Relaxed surfaces of Fe3Co8Ni12B6 (Fm-3m)

Miller indices refer to the conventional cell with roughly a = 10.4 Å. A slab's termination, or an adsorbate's site, needn't be the most stable one. Unless it was free, the lattice is the bulk crystal's, which may come from another functional.

A (111) slab with H added as an adsorbate (B12Co16Fe6HNi24, net moment 48.9 μB), relaxed in r2SCAN with the first 40 atoms held:
59
Lattice="7.3331 0 0 -3.6665 6.3506 0 0 0 25.2545" pbc="T T F"
Co 0 0 5.93
B 1.686 0.973 6.658
B 5.647 0.973 6.658
B 3.667 4.404 6.658
Fe 0 4.234 6.753
Ni 3.667 0.686 6.948
Ni 2.428 2.832 6.948
Ni 4.905 2.832 6.948
Co 0 1.959 7.254
Co -1.97 5.371 7.254
Co 1.97 5.371 7.254
Co 1.765 1.019 8.685
Co 5.568 1.019 8.685
Co 3.667 4.313 8.685
Ni -1.243 3.516 8.918
Ni 1.243 3.516 8.918
Ni 0 5.669 8.918
B 0 1.91 9.304
B -2.012 5.396 9.304
B 2.012 5.396 9.304
Fe 3.667 2.117 9.45
Co 0 0 10.087
Ni 2.424 0.035 10.947
Ni 4.909 0.035 10.947
Ni 1.243 2.082 10.947
Ni 6.09 2.082 10.947
Fe 0 4.234 10.947
Ni 2.485 4.234 10.947
Ni 4.848 4.234 10.947
Co 3.667 2.117 11.807
Fe 0 0 12.444
B 3.667 0.207 12.59
B 2.012 3.072 12.59
B 5.321 3.072 12.59
Ni 0 2.799 12.976
Ni -1.243 4.951 12.976
Ni 1.243 4.951 12.976
Co 1.925 1.111 13.23
Co 5.408 1.111 13.23
Co 3.667 4.128 13.23
Co 3.667 0.086 14.658
Co 1.91 3.126 14.664
Co 5.423 3.126 14.664
Ni 0 1.423 14.872
Ni -2.429 5.638 14.896
Ni 2.429 5.638 14.896
B 2.024 1.169 15.285
B 5.309 1.169 15.285
B 3.667 4.016 15.279
Fe 0 4.234 15.654
Co 3.667 2.123 16.207
Ni -2.425 4.211 16.844
Ni 2.425 4.211 16.844
Ni -1.172 6.317 16.841
Ni 1.172 6.317 16.841
Fe 0 0.001 16.927
Ni 1.241 2.14 16.873
Ni 6.092 2.14 16.873
H 0 1.707 17.898

A (111) slab with H added as an adsorbate (B12Co16Fe6HNi24, net moment 47.8 μB), relaxed in r2SCAN with the first 40 atoms held:
59
Lattice="7.3331 0 0 -3.6665 6.3506 0 0 0 25.2545" pbc="T T F"
Co 0 0 5.93
B 1.686 0.973 6.658
B 5.647 0.973 6.658
B 3.667 4.404 6.658
Fe 0 4.234 6.753
Ni 3.667 0.686 6.948
Ni 2.428 2.832 6.948
Ni 4.905 2.832 6.948
Co 0 1.959 7.254
Co -1.97 5.371 7.254
Co 1.97 5.371 7.254
Co 1.765 1.019 8.685
Co 5.568 1.019 8.685
Co 3.667 4.313 8.685
Ni -1.243 3.516 8.918
Ni 1.243 3.516 8.918
Ni 0 5.669 8.918
B 0 1.91 9.304
B -2.012 5.396 9.304
B 2.012 5.396 9.304
Fe 3.667 2.117 9.45
Co 0 0 10.087
Ni 2.424 0.035 10.947
Ni 4.909 0.035 10.947
Ni 1.243 2.082 10.947
Ni 6.09 2.082 10.947
Fe 0 4.234 10.947
Ni 2.485 4.234 10.947
Ni 4.848 4.234 10.947
Co 3.667 2.117 11.807
Fe 0 0 12.444
B 3.667 0.207 12.59
B 2.012 3.072 12.59
B 5.321 3.072 12.59
Ni 0 2.799 12.976
Ni -1.243 4.951 12.976
Ni 1.243 4.951 12.976
Co 1.925 1.111 13.23
Co 5.408 1.111 13.23
Co 3.667 4.128 13.23
Co 3.667 0.085 14.652
Co 1.911 3.13 14.665
Co 5.422 3.13 14.665
Ni 0 1.43 14.889
Ni -2.428 5.639 14.892
Ni 2.428 5.639 14.892
B 2.024 1.171 15.287
B 5.309 1.171 15.287
B 3.667 3.993 15.286
Fe 0 4.237 15.688
Co 3.667 2.113 16.246
Ni -1.215 2.189 16.841
Ni 1.215 2.189 16.841
Ni -2.424 4.231 16.844
Ni 2.424 4.231 16.844
Fe 0 0.022 16.903
Ni 2.457 0.004 16.854
Ni 4.876 0.004 16.854
H 3.667 0.845 17.621

A (111) slab with OH added as an adsorbate (B12Co16Fe6HNi24O, net moment 49.2 μB), relaxed in r2SCAN with the first 40 atoms held:
60
Lattice="7.3331 0 0 -3.6665 6.3506 0 0 0 25.2545" pbc="T T F"
Co 0 0 5.93
B 1.686 0.973 6.658
B 5.647 0.973 6.658
B 3.667 4.404 6.658
Fe 0 4.234 6.753
Ni 3.667 0.686 6.948
Ni 2.428 2.832 6.948
Ni 4.905 2.832 6.948
Co 0 1.959 7.254
Co -1.97 5.371 7.254
Co 1.97 5.371 7.254
Co 1.765 1.019 8.685
Co 5.568 1.019 8.685
Co 3.667 4.313 8.685
Ni -1.243 3.516 8.918
Ni 1.243 3.516 8.918
Ni 0 5.669 8.918
B 0 1.91 9.304
B -2.012 5.396 9.304
B 2.012 5.396 9.304
Fe 3.667 2.117 9.45
Co 0 0 10.087
Ni 2.424 0.035 10.947
Ni 4.909 0.035 10.947
Ni 1.243 2.082 10.947
Ni 6.09 2.082 10.947
Fe 0 4.234 10.947
Ni 2.485 4.234 10.947
Ni 4.848 4.234 10.947
Co 3.667 2.117 11.807
Fe 0 0 12.444
B 3.667 0.207 12.59
B 2.012 3.072 12.59
B 5.321 3.072 12.59
Ni 0 2.799 12.976
Ni -1.243 4.951 12.976
Ni 1.243 4.951 12.976
Co 1.925 1.111 13.23
Co 5.408 1.111 13.23
Co 3.667 4.128 13.23
Co 3.667 0.104 14.652
Co 1.913 3.123 14.67
Co 5.421 3.123 14.67
Ni 0 1.43 14.896
Ni -2.439 5.651 14.89
Ni 2.439 5.651 14.89
B 2.016 1.176 15.291
B 5.317 1.176 15.291
B 3.667 4.03 15.261
Fe 0 4.245 15.621
Co 3.667 2.135 16.211
Ni -2.443 4.235 16.835
Ni 2.443 4.235 16.835
Ni -1.162 6.306 16.817
Ni 1.162 6.306 16.817
Ni 1.276 2.18 16.888
Ni 6.058 2.18 16.888
Fe 3.667 6.325 16.988
O 0 1.576 18.24
H 0 1.754 19.184

A (111) slab with OH added as an adsorbate (B12Co16Fe6HNi24O, net moment 48.6 μB), relaxed in r2SCAN with the first 40 atoms held:
60
Lattice="7.3331 0 0 -3.6665 6.3506 0 0 0 25.2545" pbc="T T F"
Co 0 0 5.93
B 1.686 0.973 6.658
B 5.647 0.973 6.658
B 3.667 4.404 6.658
Fe 0 4.234 6.753
Ni 3.667 0.686 6.948
Ni 2.428 2.832 6.948
Ni 4.905 2.832 6.948
Co 0 1.959 7.254
Co -1.97 5.371 7.254
Co 1.97 5.371 7.254
Co 1.765 1.019 8.685
Co 5.568 1.019 8.685
Co 3.667 4.313 8.685
Ni -1.243 3.516 8.918
Ni 1.243 3.516 8.918
Ni 0 5.669 8.918
B 0 1.91 9.304
B -2.012 5.396 9.304
B 2.012 5.396 9.304
Fe 3.667 2.117 9.45
Co 0 0 10.087
Ni 2.424 0.035 10.947
Ni 4.909 0.035 10.947
Ni 1.243 2.082 10.947
Ni 6.09 2.082 10.947
Fe 0 4.234 10.947
Ni 2.485 4.234 10.947
Ni 4.848 4.234 10.947
Co 3.667 2.117 11.807
Fe 0 0 12.444
B 3.667 0.207 12.59
B 2.012 3.072 12.59
B 5.321 3.072 12.59
Ni 0 2.799 12.976
Ni -1.243 4.951 12.976
Ni 1.243 4.951 12.976
Co 1.925 1.111 13.23
Co 5.408 1.111 13.23
Co 3.667 4.128 13.23
Co 3.667 0.095 14.674
Co 1.908 3.123 14.656
Co 5.425 3.123 14.656
Ni 0 1.426 14.88
Ni -2.411 5.641 14.907
Ni 2.411 5.641 14.907
B 2.016 1.149 15.305
B 5.317 1.149 15.305
B 3.667 4.022 15.261
Fe 0 4.217 15.586
Co 3.667 2.138 16.162
Ni -1.221 2.186 16.831
Ni 1.221 2.186 16.831
Ni 2.443 4.21 16.84
Ni 4.89 4.21 16.84
Fe 0 0.026 16.894
Ni -1.215 6.329 16.921
Ni 1.215 6.329 16.921
O 0 6.303 18.378
H 3.667 0.768 18.893

A (111) slab with OH added as an adsorbate (B12Co16Fe6HNi24O, net moment 49 μB), relaxed in r2SCAN with the first 40 atoms held:
60
Lattice="7.3331 0 0 -3.6665 6.3506 0 0 0 25.2545" pbc="T T F"
Co 0 0 5.93
B 1.686 0.973 6.658
B 5.647 0.973 6.658
B 3.667 4.404 6.658
Fe 0 4.234 6.753
Ni 3.667 0.686 6.948
Ni 2.428 2.832 6.948
Ni 4.905 2.832 6.948
Co 0 1.959 7.254
Co -1.97 5.371 7.254
Co 1.97 5.371 7.254
Co 1.765 1.019 8.685
Co 5.568 1.019 8.685
Co 3.667 4.313 8.685
Ni -1.243 3.516 8.918
Ni 1.243 3.516 8.918
Ni 0 5.669 8.918
B 0 1.91 9.304
B -2.012 5.396 9.304
B 2.012 5.396 9.304
Fe 3.667 2.117 9.45
Co 0 0 10.087
Ni 2.424 0.035 10.947
Ni 4.909 0.035 10.947
Ni 1.243 2.082 10.947
Ni 6.09 2.082 10.947
Fe 0 4.234 10.947
Ni 2.485 4.234 10.947
Ni 4.848 4.234 10.947
Co 3.667 2.117 11.807
Fe 0 0 12.444
B 3.667 0.207 12.59
B 2.012 3.072 12.59
B 5.321 3.072 12.59
Ni 0 2.799 12.976
Ni -1.243 4.951 12.976
Ni 1.243 4.951 12.976
Co 1.925 1.111 13.23
Co 5.408 1.111 13.23
Co 3.667 4.128 13.23
Co 1.884 3.146 14.649
Co 3.682 0.061 14.679
Co 5.455 3.131 14.679
Ni -0.011 1.419 14.895
Ni -2.445 5.646 14.896
Ni 2.432 5.65 14.895
B 2.029 1.173 15.257
B 5.305 1.171 15.308
B 3.665 4.006 15.257
Fe 0.004 4.231 15.765
Co 3.645 2.129 16.186
Ni 2.439 0.005 16.832
Ni 1.248 2.168 16.819
Ni 2.413 4.185 16.819
Ni 4.881 4.236 16.832
Ni -1.233 2.206 16.889
Ni 1.139 6.315 16.889
Fe -3.639 6.335 16.994
O 6.039 0.748 18.26
H 5.961 0.793 19.216
